Relaxed structures from a DFT study of an O vacancy near the interface of amorphous Al2O3 on bixbyite In2O3(001)

They can include metastable forms and reference structures, such as a clean host or a free molecule. Learned potentials proposed many of the starting structures, and made any amorphous part.

A reaction's end (Al44H2In48O137, charge +2), relaxed in r2SCAN:
231
Lattice="10.1571 0 0 0 10.1571 0 0 0 26.5713" pbc="T T T"
O 8.84 6.384 0.038
O 6.477 4.114 0.113
O 1.813 4.349 0.07
O 3.828 9.635 0.297
In 2.71 7.948 1.013
In 7.827 2.724 1.122
In 0.058 4.95 1.128
In 0.168 9.905 1.053
In 5.279 0.642 1.222
In 2.684 2.795 1.189
In 7.601 7.816 1.158
In 5.374 5.502 1.308
O 9.302 1.288 2.079
O 1.235 6.477 2.071
O 6.28 9.151 2.127
O 4.151 4.097 2.176
O 4.015 6.869 2.338
O 1.69 9.265 2.405
O 3.633 1.391 2.518
O 8.704 4.153 2.495
O 6.81 6.396 2.546
O 9.069 8.71 2.468
O 6.478 1.79 2.615
O 1.338 3.688 2.616
In 7.799 0.16 3.326
In 2.65 5.287 3.307
In 0.467 7.786 3.632
In 4.884 2.724 3.747
In 9.966 2.707 3.68
In 5.52 7.809 3.69
In 2.655 0.2 4.002
In 7.776 5.248 4.082
O 1.334 1.739 4.818
O 6.419 3.7 4.82
O 9.1 6.831 4.792
O 3.982 8.756 4.757
O 8.731 1.293 4.853
O 3.635 4.165 4.885
O 1.707 6.385 4.853
O 6.782 9.218 4.859
O 6.301 6.46 5.244
O 1.236 9.131 5.191
O 4.089 1.362 5.261
O 9.192 4.045 5.26
In 0.135 0.502 6.21
In 2.67 2.72 6.221
In 7.757 2.701 6.223
In 5.204 4.912 6.24
In 0.145 5.597 6.216
In 2.652 7.793 6.21
In 7.746 7.79 6.211
In 5.208 9.982 6.213
O 6.324 1.363 7.178
O 1.251 4.053 7.196
O 4.074 6.444 7.194
O 9.179 9.118 7.18
O 8.713 6.356 7.547
O 3.63 9.205 7.544
O 1.707 1.275 7.569
O 9.097 1.719 7.626
O 6.775 4.121 7.551
O 1.325 6.82 7.639
O 6.396 8.749 7.625
O 4.007 3.664 7.664
In 7.746 0.153 8.396
In 2.663 5.239 8.426
In 0.488 2.683 8.742
In 4.854 7.782 8.743
In 5.547 2.688 8.762
In 9.929 7.768 8.758
In 2.655 0.145 9.098
In 7.751 5.226 9.078
O 9.097 3.633 9.838
O 6.394 6.802 9.843
O 6.766 1.245 9.934
O 4.004 1.702 9.927
O 1.314 8.73 9.893
O 1.708 4.096 9.972
O 3.629 6.352 9.971
O 8.697 9.187 9.951
O 6.347 4.034 10.298
O 9.166 6.409 10.326
O 4.074 9.125 10.32
O 1.226 1.33 10.356
In 7.766 2.659 11.243
In 5.192 0.494 11.316
In 2.664 2.641 11.319
In 0.12 4.843 11.259
In 5.23 5.571 11.267
In 2.678 7.788 11.288
In 7.702 7.755 11.273
In 0.104 9.943 11.3
O 4.128 3.988 12.177
O 1.236 6.382 12.276
O 6.252 9.082 12.264
O 9.144 1.287 12.366
O 6.42 1.771 12.638
O 8.735 4.055 12.579
O 6.77 6.321 12.625
O 1.354 3.601 12.743
O 3.999 6.842 12.729
O 9.078 8.685 12.675
O 1.668 9.139 12.681
O 3.616 1.276 12.856
In 2.708 5.213 13.331
In 7.644 0.05 13.447
In 9.977 2.631 13.842
In 4.921 2.711 13.833
In 0.408 7.674 13.768
In 5.513 7.682 13.962
In 7.836 5.213 14.095
In 2.59 0.022 14.264
O 3.903 4.371 14.813
O 7.05 8.8 14.901
O 1.053 1.337 15.043
O 9.049 6.749 14.99
O 6.674 3.505 15.085
O 1.661 6.179 15.141
O 4.123 8.949 15.086
O 5.766 1.126 15.172
O 8.653 1.05 15.2
O 9.364 4.098 15.221
O 6.231 6.131 15.351
O 1.163 8.848 15.472
Al 7.204 1.919 15.747
Al 10.097 0.09 16.032
Al 0.305 5.206 15.982
Al 8.01 7.873 15.994
Al 4.75 0.076 16.146
O 3.332 1.143 16.327
O 1.607 3.849 16.339
Al 6.058 4.678 16.3
Al 3.13 4.774 16.33
Al 1.703 7.416 16.613
Al 1.872 2.067 16.688
O 9.182 8.928 16.897
O 4.616 4.038 17.191
O 0.221 6.494 17.251
O 2.908 6.193 17.401
O 0.577 1.02 17.466
O 7.185 1.996 17.495
O 7.452 4.731 17.466
O 7.202 7.467 17.52
O 5.604 9.808 17.624
H 9.911 2.535 18.036
O 1.507 8.536 18.143
Al 9.847 7.869 18.345
O 2.346 2.795 18.522
Al 7.834 3.294 18.54
O 9.683 3.371 18.514
Al 7.561 6.103 18.579
Al 5.964 8.239 18.64
Al 6.492 0.808 18.698
Al 4.085 3.183 18.651
O 4.24 7.833 18.864
Al 0.862 0.22 19.046
Al 3.176 6.112 19.224
O 5.021 1.809 19.351
Al 2.828 8.672 19.373
Al 1.069 3.627 19.522
O 8.98 6.65 19.543
O 6.312 6.68 19.64
O 9.736 9.191 19.599
O 2.599 0.212 19.693
O 4.14 4.593 19.733
O 6.887 9.487 19.664
O 6.876 4.074 19.794
H 0.186 1.377 19.903
O 7.792 1.773 19.852
O 1.66 5.216 19.885
O 2.423 7.372 20.459
Al 8.345 9.458 20.691
Al 4.036 0.995 20.75
Al 5.996 5.418 20.825
Al 6.547 2.661 20.982
Al 9.128 2.047 21.141
O 0.415 3.114 21.141
Al 8.675 6.571 21.356
O 3.2 2.453 21.462
Al 3.858 4.255 21.56
O 4.469 6.126 21.565
Al 1.686 6.151 21.61
O 5.661 1.224 21.688
O 7.959 8.164 21.845
O 3.805 9.509 21.785
O 9.109 0.419 21.882
O 5.545 3.886 21.882
O 7.399 5.571 21.919
O 7.932 2.906 22.119
O 10.141 5.967 22.16
Al 3.982 7.691 22.234
Al 1.656 2.852 22.417
O 2.353 4.613 22.395
O 1.431 1.02 22.828
O 2.419 7.296 22.946
Al 2.936 0.126 23.12
Al 7.113 4.18 23.189
Al 10.105 0.123 23.343
Al 6.985 8.244 23.392
Al 5.777 1.198 23.453
O 5.252 7.746 23.55
Al 10.134 4.998 23.717
O 0.113 8.64 23.943
O 4.106 1.074 24.029
O 0.798 3.374 23.967
O 6.906 9.994 23.959
O 6.268 2.717 24.181
O 8.538 4.673 24.283
O 6.195 5.317 24.272
O 7.997 7.346 24.487
Al 1.768 7.884 24.552
O 2.543 9.472 24.575
O 9.406 1.089 24.697
O 0.916 6.107 24.747
Al 4.933 6.435 24.877
O 4.05 4.692 25.145
Al 7.9 0.366 25.366
Al 0.308 2.4 25.412
Al 2.434 5.331 25.399
Al 7.54 5.775 25.372
Al 9.488 7.809 25.425
Al 5.29 3.411 25.492
O 3.216 6.97 25.57
Al 3.238 0.635 25.664
O 1.606 1.409 26.26
O 6.057 6.784 26.315
O 0.919 8.253 26.329
O 8.609 9.179 26.302
O 4.252 2.14 26.367
O 6.939 1.184 26.522
O 9.499 3.268 26.551

A reaction's end (Al44H2In48O137, charge +2), relaxed in r2SCAN:
231
Lattice="10.1571 0 0 0 10.1571 0 0 0 26.5713" pbc="T T T"
O 6.433 4.045 0.123
O 1.875 4.408 0.174
O 3.842 9.543 0.324
In 2.683 7.851 0.988
In 7.822 2.705 1.138
In 0.065 4.947 1.138
In 7.609 7.78 1.137
In 0.186 9.87 1.055
In 5.272 0.593 1.25
In 2.683 2.782 1.241
In 5.378 5.464 1.309
O 9.301 1.265 2.075
O 1.22 6.461 2.099
O 6.3 9.115 2.118
O 4.167 4.062 2.206
O 4.014 6.828 2.331
O 9.073 8.681 2.449
O 1.699 9.222 2.396
O 3.638 1.357 2.535
O 8.701 4.141 2.497
O 6.815 6.374 2.535
O 6.478 1.756 2.625
O 1.335 3.671 2.652
In 7.812 0.134 3.325
In 2.653 5.269 3.322
In 0.468 7.776 3.643
In 9.958 2.69 3.692
In 5.519 7.79 3.681
In 4.893 2.7 3.767
In 2.649 0.175 4.004
In 7.778 5.241 4.085
O 1.334 1.724 4.824
O 6.423 3.693 4.823
O 9.097 6.828 4.797
O 3.985 8.741 4.753
O 8.729 1.282 4.857
O 3.638 4.153 4.897
O 1.71 6.376 4.863
O 6.78 9.206 4.852
O 6.302 6.453 5.239
O 1.233 9.123 5.195
O 4.081 1.348 5.27
O 9.193 4.042 5.264
In 0.137 0.503 6.22
In 2.667 2.714 6.229
In 7.758 2.703 6.229
In 5.203 4.912 6.243
In 0.143 5.596 6.223
In 2.655 7.789 6.214
In 7.742 7.79 6.214
In 5.209 9.976 6.212
O 6.321 1.368 7.172
O 1.25 4.055 7.202
O 4.078 6.448 7.196
O 9.173 9.124 7.176
O 3.624 9.212 7.545
O 1.701 1.281 7.578
O 9.098 1.73 7.633
O 6.779 4.129 7.553
O 8.713 6.365 7.551
O 1.323 6.826 7.641
O 6.392 8.755 7.624
O 4.006 3.67 7.665
In 7.74 0.167 8.393
In 2.663 5.246 8.427
In 4.844 7.796 8.75
In 0.483 2.699 8.755
In 5.549 2.701 8.76
In 9.933 7.784 8.756
In 2.652 0.157 9.107
In 7.747 5.247 9.084
O 6.391 6.821 9.839
O 6.769 1.272 9.929
O 3.996 1.731 9.922
O 9.096 3.663 9.853
O 1.308 8.742 9.902
O 8.703 9.214 9.939
O 1.706 4.123 9.98
O 3.613 6.372 9.97
O 6.336 4.061 10.298
O 9.174 6.437 10.332
O 4.062 9.139 10.326
O 1.228 1.354 10.358
In 7.759 2.703 11.249
In 5.179 0.523 11.306
In 2.668 2.673 11.33
In 0.125 4.877 11.278
In 5.217 5.592 11.269
In 2.66 7.796 11.306
In 7.705 7.794 11.259
In 0.097 9.98 11.299
O 4.127 4.029 12.229
O 6.255 9.119 12.24
O 9.148 1.345 12.369
O 1.207 6.406 12.374
O 6.402 1.817 12.613
O 8.734 4.103 12.609
O 6.778 6.366 12.603
O 1.339 3.631 12.725
O 3.991 6.831 12.706
O 9.058 8.753 12.665
O 1.652 9.167 12.678
O 3.612 1.279 12.829
In 7.63 0.124 13.423
In 2.697 5.23 13.411
In 4.884 2.724 13.846
In 9.982 2.696 13.85
In 0.368 7.734 13.798
In 5.51 7.719 13.897
In 7.859 5.307 14.094
In 2.596 0.027 14.255
O 3.579 4.051 14.911
O 8.922 6.938 14.937
O 6.955 8.952 14.917
O 4.175 8.974 14.995
O 5.852 1.22 15.12
O 1.11 1.455 15.082
O 6.697 3.595 15.055
O 8.708 1.125 15.197
O 9.373 4.157 15.259
O 6.09 6.152 15.276
O 2.115 6.253 15.295
O 1.123 8.895 15.46
Al 7.27 2.028 15.718
Al 4.88 0.08 16.006
Al 7.994 8.067 15.959
Al 10.14 0.175 16.061
O 3.418 1.073 16.184
Al 6.084 4.749 16.271
Al 3.07 5.006 16.337
Al 2.018 1.993 16.651
Al 9.993 4.843 16.709
Al 1.727 7.356 16.667
O 1.533 4.023 16.834
O 9.147 9.061 16.923
O 4.678 4.177 17.174
O 0.143 6.521 17.275
O 7.532 4.871 17.384
O 7.114 7.622 17.431
O 0.684 1.055 17.492
O 7.211 2.125 17.471
O 5.694 9.965 17.54
O 3.07 6.296 17.624
O 1.457 8.521 18.065
O 9.641 3.788 18.234
Al 9.847 8.044 18.32
O 2.597 2.583 18.399
Al 7.929 3.39 18.51
Al 7.485 6.259 18.452
Al 5.939 8.455 18.528
Al 4.232 3.239 18.577
Al 6.584 0.911 18.654
Al 1.219 3.699 18.66
O 4.255 8.244 19.008
Al 0.826 0.556 19.175
Al 3.89 6.421 19.318
O 5.964 6.507 19.276
O 5.101 1.866 19.403
Al 2.616 8.654 19.37
O 8.797 6.9 19.504
O 9.786 9.414 19.61
O 6.928 9.561 19.615
O 6.766 4.047 19.693
O 3.971 4.574 19.721
O 2.476 0.201 19.799
O 7.893 1.844 19.843
H 0.344 1.923 19.988
O 1.259 4.705 20.081
O 2.322 7.136 20.216
H 0.627 4.269 20.703
Al 5.983 5.399 20.746
Al 8.354 9.568 20.69
Al 3.979 0.945 20.75
Al 6.407 2.646 20.884
O 4.531 6.417 21.238
Al 9.044 2.188 21.34
Al 8.662 6.671 21.334
Al 3.727 4.086 21.436
O 3.105 2.386 21.491
Al 1.715 6.199 21.605
O 5.583 1.221 21.691
O 5.424 3.965 21.808
O 7.383 5.612 21.784
O 7.924 8.252 21.826
O 3.778 9.514 21.8
O 9.123 0.497 21.907
O 0.086 3.317 21.983
O 7.67 2.888 22.113
O 10.147 6.071 22.064
Al 4.062 7.764 22.258
O 2.399 4.671 22.394
Al 1.674 2.814 22.599
O 2.45 7.354 22.839
O 1.44 1.001 22.913
Al 2.93 0.083 23.172
Al 7.025 4.177 23.174
Al 10.103 0.13 23.375
Al 6.981 8.275 23.401
Al 5.757 1.205 23.455
Al 10.149 4.836 23.503
O 5.264 7.738 23.57
O 0.123 8.638 23.922
O 6.916 10.021 23.956
O 4.101 1.028 24.07
O 6.191 2.735 24.181
O 8.544 4.629 24.162
O 6.204 5.365 24.209
O 1.162 3.432 24.27
O 8.013 7.346 24.439
Al 1.78 7.787 24.521
O 0.9 6.03 24.586
O 2.555 9.394 24.606
O 9.421 1.128 24.714
Al 4.899 6.369 24.899
O 4.055 4.596 25.121
Al 2.353 5.121 25.257
Al 7.577 5.773 25.289
Al 7.91 0.374 25.379
Al 9.502 7.784 25.391
Al 0.365 2.373 25.51
O 3.174 6.845 25.478
Al 5.237 3.312 25.55
Al 3.229 0.548 25.716
O 6.055 6.737 26.3
O 0.919 8.166 26.301
O 8.626 9.165 26.275
O 1.589 1.313 26.356
O 4.21 2.059 26.41
O 6.921 1.176 26.519
O 9.502 3.27 26.567
O 8.839 6.355 26.558

A reaction's end (Al44H2In48O137, charge +2), relaxed in r2SCAN:
231
Lattice="10.1571 0 0 0 10.1571 0 0 0 26.5713" pbc="T T T"
O 1.785 4.337 0.043
O 8.835 6.425 0.042
O 6.464 4.138 0.129
O 3.823 9.657 0.287
In 2.704 7.98 1.023
In 7.82 2.745 1.125
In 0.051 4.965 1.128
In 0.163 9.934 1.062
In 5.272 0.664 1.222
In 2.672 2.811 1.193
In 7.598 7.849 1.172
In 5.368 5.533 1.317
O 9.295 1.316 2.082
O 1.235 6.499 2.059
O 6.276 9.18 2.132
O 4.138 4.122 2.17
O 4.011 6.898 2.34
O 1.686 9.294 2.406
O 3.628 1.413 2.517
O 8.699 4.179 2.493
O 9.069 8.74 2.472
O 6.471 1.815 2.611
O 1.329 3.715 2.609
O 6.808 6.424 2.55
In 7.795 0.19 3.337
In 2.647 5.311 3.312
In 0.467 7.809 3.638
In 9.963 2.733 3.689
In 4.881 2.752 3.75
In 5.519 7.834 3.702
In 2.655 0.226 4.012
In 7.775 5.273 4.088
O 1.335 1.768 4.819
O 6.42 3.723 4.823
O 1.705 6.413 4.849
O 9.099 6.857 4.794
O 3.981 8.783 4.759
O 8.731 1.322 4.858
O 3.636 4.191 4.884
O 6.781 9.243 4.863
O 6.305 6.484 5.248
O 1.236 9.158 5.191
O 4.092 1.388 5.261
O 9.193 4.073 5.261
In 0.138 0.53 6.22
In 2.674 2.745 6.23
In 7.758 2.729 6.236
In 5.208 4.937 6.249
In 0.146 5.623 6.225
In 2.654 7.82 6.218
In 7.749 7.816 6.221
In 5.21 10.01 6.224
O 6.328 1.39 7.186
O 1.254 4.079 7.2
O 4.078 6.472 7.192
O 9.18 9.145 7.179
O 3.634 9.233 7.544
O 1.712 1.302 7.569
O 9.102 1.748 7.633
O 6.782 4.151 7.559
O 8.716 6.381 7.554
O 1.325 6.845 7.638
O 6.399 8.775 7.629
O 4.016 3.689 7.666
In 7.75 0.178 8.409
In 2.668 5.264 8.431
In 0.494 2.709 8.755
In 5.557 2.718 8.779
In 4.863 7.807 8.754
In 9.931 7.795 8.767
In 2.664 0.176 9.104
In 7.763 5.251 9.095
O 6.778 1.278 9.944
O 4.012 1.734 9.929
O 9.108 3.66 9.859
O 6.407 6.828 9.858
O 1.32 8.761 9.882
O 8.703 9.206 9.95
O 1.716 4.121 9.976
O 3.636 6.381 9.964
O 6.368 4.059 10.314
O 9.177 6.43 10.34
O 4.083 9.156 10.318
O 1.238 1.359 10.356
In 5.199 0.526 11.323
In 2.672 2.667 11.335
In 7.788 2.684 11.27
In 0.141 4.865 11.277
In 5.24 5.597 11.276
In 2.677 7.818 11.28
In 7.718 7.771 11.3
In 0.108 9.975 11.306
O 4.13 4.021 12.172
O 1.243 6.41 12.282
O 6.269 9.112 12.253
O 9.169 1.333 12.369
O 8.784 4.076 12.626
O 6.43 1.798 12.651
O 6.764 6.325 12.667
O 4.021 6.882 12.693
O 9.084 8.734 12.671
O 1.669 9.156 12.663
O 1.379 3.636 12.766
O 3.625 1.298 12.856
In 2.73 5.269 13.347
In 7.658 0.083 13.456
In 4.919 2.747 13.835
In 0.404 7.669 13.78
In 10.018 2.672 13.884
In 5.502 7.745 13.926
In 7.9 5.233 14.124
In 2.586 0.014 14.253
O 3.974 4.418 14.815
O 8.954 6.86 14.85
O 6.953 8.904 14.938
O 1.089 1.337 15.038
O 6.657 3.631 15.048
O 4.158 9.038 15.037
O 8.668 1.106 15.158
O 5.793 1.256 15.22
O 1.992 6.232 15.182
O 9.289 4.011 15.382
O 1.127 8.829 15.444
O 6.335 6.343 15.507
Al 7.264 2.054 15.72
Al 7.852 7.789 15.918
Al 10.071 0.071 15.963
Al 4.809 0.119 16.127
Al 3.011 4.921 16.218
Al 6.003 4.777 16.275
O 3.382 1.154 16.415
O 1.607 3.801 16.388
Al 1.614 7.324 16.61
Al 1.891 2.025 16.732
Al 0.027 4.675 16.727
O 9.11 8.925 16.774
O 4.587 4.143 17.177
O 0.096 6.437 17.236
O 0.615 0.911 17.421
O 7.423 4.752 17.431
O 7.278 2.037 17.483
O 2.792 6.135 17.511
O 5.697 9.809 17.598
O 7.476 7.444 17.718
O 1.688 8.504 18.053
Al 9.366 7.758 18.211
O 9.759 3.765 18.335
Al 7.992 3.336 18.488
Al 6.54 0.856 18.628
O 2.347 2.792 18.566
Al 4.079 3.227 18.586
Al 6.07 8.267 18.673
Al 1.002 10.002 18.738
Al 7.475 5.908 18.78
O 4.365 7.811 18.755
Al 3.173 6.063 19.233
O 5.1 1.887 19.331
Al 2.983 8.627 19.295
H 0.091 1.3 19.402
Al 1.04 3.706 19.43
O 9.722 9.127 19.457
O 2.629 0.157 19.631
O 8.94 6.56 19.631
O 4.153 4.592 19.744
O 6.96 9.58 19.661
O 7.931 1.917 19.841
O 7.023 4.233 19.776
O 6.309 6.758 19.762
O 1.66 5.243 19.95
H 0.581 1.234 19.972
O 2.587 7.377 20.471
Al 4.065 1.009 20.713
Al 8.421 9.446 20.659
Al 6.547 2.73 20.915
Al 5.984 5.498 20.942
O 0.422 2.985 21.011
Al 9.052 2.133 21.27
Al 8.687 6.571 21.409
O 3.217 2.436 21.458
Al 3.852 4.24 21.549
Al 1.702 6.154 21.619
O 5.7 1.27 21.652
O 4.451 6.094 21.667
O 9.2 0.45 21.802
O 5.558 3.907 21.842
O 8.007 8.202 21.85
O 3.837 9.546 21.768
O 7.388 5.623 22.015
O 7.875 2.958 22.175
O 10.154 5.95 22.188
Al 3.95 7.71 22.198
Al 1.652 2.848 22.374
O 2.342 4.584 22.387
O 1.445 1.03 22.808
O 2.393 7.321 22.937
Al 2.963 0.157 23.101
Al 7.086 4.216 23.248
Al 10.132 0.132 23.337
Al 5.784 1.244 23.426
Al 6.98 8.282 23.38
O 5.243 7.789 23.528
Al 10.124 5.014 23.753
O 0.734 3.362 23.905
O 0.108 8.653 23.935
O 6.919 10.04 23.928
O 4.122 1.098 24.02
O 6.237 2.763 24.188
O 8.523 4.708 24.322
O 6.177 5.36 24.297
O 7.984 7.392 24.491
O 2.543 9.5 24.549
Al 1.765 7.911 24.554
O 9.399 1.107 24.661
O 0.923 6.12 24.76
Al 4.923 6.486 24.879
O 4.046 4.726 25.175
Al 7.895 0.394 25.357
Al 0.301 2.418 25.398
Al 2.437 5.366 25.426
Al 7.525 5.829 25.389
Al 9.479 7.847 25.433
Al 5.271 3.434 25.519
O 3.211 7.009 25.567
Al 3.235 0.657 25.653
O 1.597 1.424 26.239
O 6.051 6.826 26.323
O 0.917 8.287 26.32
O 8.607 9.219 26.304
O 4.236 2.158 26.367
O 6.927 1.214 26.506
O 9.487 3.276 26.54

A reaction's end (Al44H2In48O137, charge +2), relaxed in HSE06:
231
Lattice="10.1571 0 0 0 10.1571 0 0 0 26.5713" pbc="T T T"
O 8.84 6.398 0.036
O 1.811 4.353 0.078
O 6.449 4.088 0.153
O 3.819 9.643 0.314
In 2.707 7.954 1.023
In 7.825 2.718 1.129
In 0.059 4.942 1.135
In 0.155 9.89 1.083
In 5.277 0.639 1.228
In 2.688 2.799 1.194
In 7.604 7.811 1.173
In 5.374 5.499 1.318
O 9.297 1.281 2.09
O 1.224 6.468 2.088
O 6.284 9.146 2.133
O 4.143 4.105 2.191
O 4.012 6.869 2.335
O 1.685 9.259 2.416
O 3.633 1.395 2.527
O 8.707 4.148 2.501
O 9.065 8.707 2.488
O 6.471 1.779 2.621
O 1.338 3.681 2.62
O 6.805 6.394 2.553
In 7.793 0.162 3.336
In 2.644 5.282 3.313
In 0.468 7.779 3.645
In 9.968 2.703 3.686
In 5.521 7.808 3.694
In 4.882 2.724 3.751
In 2.657 0.199 4.008
In 7.778 5.244 4.086
O 1.335 1.734 4.825
O 6.42 3.699 4.822
O 9.102 6.823 4.8
O 3.987 8.756 4.761
O 8.736 1.294 4.856
O 3.638 4.16 4.891
O 1.71 6.383 4.858
O 6.78 9.213 4.863
O 6.306 6.457 5.244
O 1.243 9.13 5.194
O 4.09 1.358 5.264
O 9.192 4.045 5.261
In 0.139 0.501 6.213
In 2.674 2.717 6.225
In 7.76 2.7 6.225
In 5.206 4.911 6.24
In 0.147 5.593 6.221
In 2.657 7.791 6.212
In 7.748 7.788 6.214
In 5.211 9.982 6.215
O 6.331 1.361 7.179
O 1.258 4.053 7.199
O 4.077 6.441 7.197
O 9.178 9.118 7.178
O 6.779 4.12 7.549
O 8.72 6.359 7.549
O 3.635 9.201 7.545
O 1.709 1.276 7.574
O 9.103 1.716 7.623
O 1.327 6.816 7.636
O 6.398 8.752 7.623
O 4.014 3.665 7.664
In 7.751 0.154 8.393
In 2.669 5.238 8.425
In 0.492 2.683 8.741
In 4.86 7.781 8.741
In 5.554 2.69 8.759
In 9.936 7.769 8.754
In 2.662 0.145 9.098
In 7.758 5.226 9.075
O 9.103 3.635 9.837
O 6.399 6.801 9.839
O 6.775 1.254 9.928
O 4.014 1.7 9.926
O 1.32 8.731 9.891
O 8.709 9.187 9.941
O 1.709 4.097 9.966
O 3.636 6.356 9.967
O 6.355 4.037 10.29
O 9.172 6.408 10.318
O 4.078 9.127 10.316
O 1.238 1.33 10.351
In 7.768 2.665 11.241
In 5.203 0.496 11.307
In 2.673 2.644 11.311
In 0.126 4.845 11.254
In 5.238 5.573 11.261
In 2.687 7.79 11.285
In 7.711 7.756 11.264
In 0.112 9.946 11.291
O 4.134 3.993 12.171
O 6.272 9.092 12.247
O 1.246 6.38 12.284
O 9.151 1.291 12.36
O 6.424 1.769 12.631
O 8.74 4.06 12.57
O 6.776 6.325 12.614
O 1.36 3.603 12.727
O 4.008 6.839 12.72
O 9.09 8.691 12.656
O 1.675 9.138 12.674
O 3.622 1.284 12.851
In 2.72 5.21 13.322
In 7.658 0.051 13.435
In 9.988 2.636 13.827
In 4.926 2.707 13.826
In 0.41 7.68 13.756
In 5.525 7.684 13.946
In 7.844 5.217 14.087
In 2.595 0.024 14.253
O 3.896 4.36 14.805
O 7.056 8.8 14.881
O 1.049 1.328 15.027
O 9.049 6.762 14.959
O 6.684 3.506 15.083
O 4.141 8.966 15.051
O 8.649 1.049 15.192
O 5.763 1.142 15.177
O 9.381 4.107 15.195
O 1.677 6.161 15.153
O 6.242 6.124 15.337
O 1.166 8.834 15.456
Al 7.207 1.919 15.749
Al 10.102 0.087 16.02
Al 0.321 5.192 15.981
Al 8.013 7.873 15.977
Al 4.75 0.079 16.135
O 3.324 1.131 16.306
O 1.609 3.837 16.339
Al 6.061 4.676 16.294
Al 3.122 4.781 16.32
Al 1.688 7.405 16.613
Al 1.875 2.059 16.682
O 9.186 8.925 16.878
O 4.612 4.045 17.18
O 0.204 6.49 17.239
O 2.894 6.188 17.41
O 0.581 1.014 17.452
O 7.185 1.992 17.501
O 7.447 4.729 17.474
O 7.202 7.475 17.507
O 5.595 9.808 17.619
H 9.903 2.529 18.049
O 1.496 8.533 18.131
Al 9.839 7.877 18.331
O 2.349 2.782 18.515
Al 7.826 3.29 18.549
O 9.678 3.361 18.526
Al 4.084 3.183 18.64
Al 7.565 6.113 18.565
Al 5.957 8.239 18.634
Al 6.479 0.807 18.698
O 4.234 7.833 18.874
Al 0.86 0.221 19.035
Al 3.17 6.104 19.233
O 5.009 1.805 19.349
Al 2.811 8.659 19.367
Al 1.073 3.593 19.536
O 8.975 6.661 19.537
O 6.311 6.674 19.622
O 9.727 9.202 19.582
O 2.591 0.197 19.691
O 4.149 4.589 19.723
O 6.883 9.488 19.657
O 6.862 4.062 19.797
H 0.196 1.392 19.884
O 7.782 1.77 19.863
O 1.678 5.176 19.906
O 2.381 7.359 20.437
Al 4.017 0.995 20.748
Al 8.344 9.463 20.681
Al 5.982 5.415 20.809
Al 6.527 2.665 20.986
Al 9.106 2.051 21.155
O 0.401 3.1 21.155
Al 8.667 6.573 21.35
O 3.179 2.456 21.45
Al 3.839 4.253 21.541
O 4.445 6.139 21.532
Al 1.686 6.143 21.61
O 5.638 1.234 21.693
O 7.956 8.171 21.84
O 3.794 9.507 21.791
O 9.116 0.418 21.879
O 5.526 3.898 21.882
O 7.385 5.576 21.907
O 7.908 2.906 22.127
O 10.137 5.969 22.155
Al 3.981 7.691 22.243
Al 1.648 2.851 22.426
O 2.352 4.608 22.41
O 1.433 1.022 22.845
O 2.416 7.299 22.941
Al 2.936 0.124 23.131
Al 7.102 4.192 23.19
Al 10.106 0.128 23.35
Al 6.981 8.258 23.389
Al 5.766 1.211 23.458
O 5.255 7.739 23.549
Al 10.139 5.005 23.716
O 4.101 1.072 24.04
O 0.787 3.376 23.973
O 0.118 8.648 23.957
O 6.898 10.006 23.961
O 6.251 2.73 24.187
O 8.537 4.698 24.273
O 6.201 5.328 24.282
O 7.997 7.378 24.491
Al 1.769 7.882 24.554
O 2.545 9.469 24.584
O 9.402 1.089 24.703
O 0.93 6.107 24.744
Al 4.937 6.434 24.894
O 4.06 4.703 25.176
Al 7.896 0.368 25.372
Al 0.306 2.402 25.421
Al 2.439 5.336 25.411
Al 7.551 5.812 25.355
Al 9.489 7.831 25.438
Al 5.286 3.406 25.514
O 3.217 6.974 25.578
Al 3.229 0.637 25.675
O 1.606 1.419 26.266
O 6.065 6.776 26.326
O 0.918 8.259 26.344
O 8.608 9.189 26.321
O 4.244 2.136 26.378
O 6.936 1.182 26.53
O 9.493 3.267 26.559
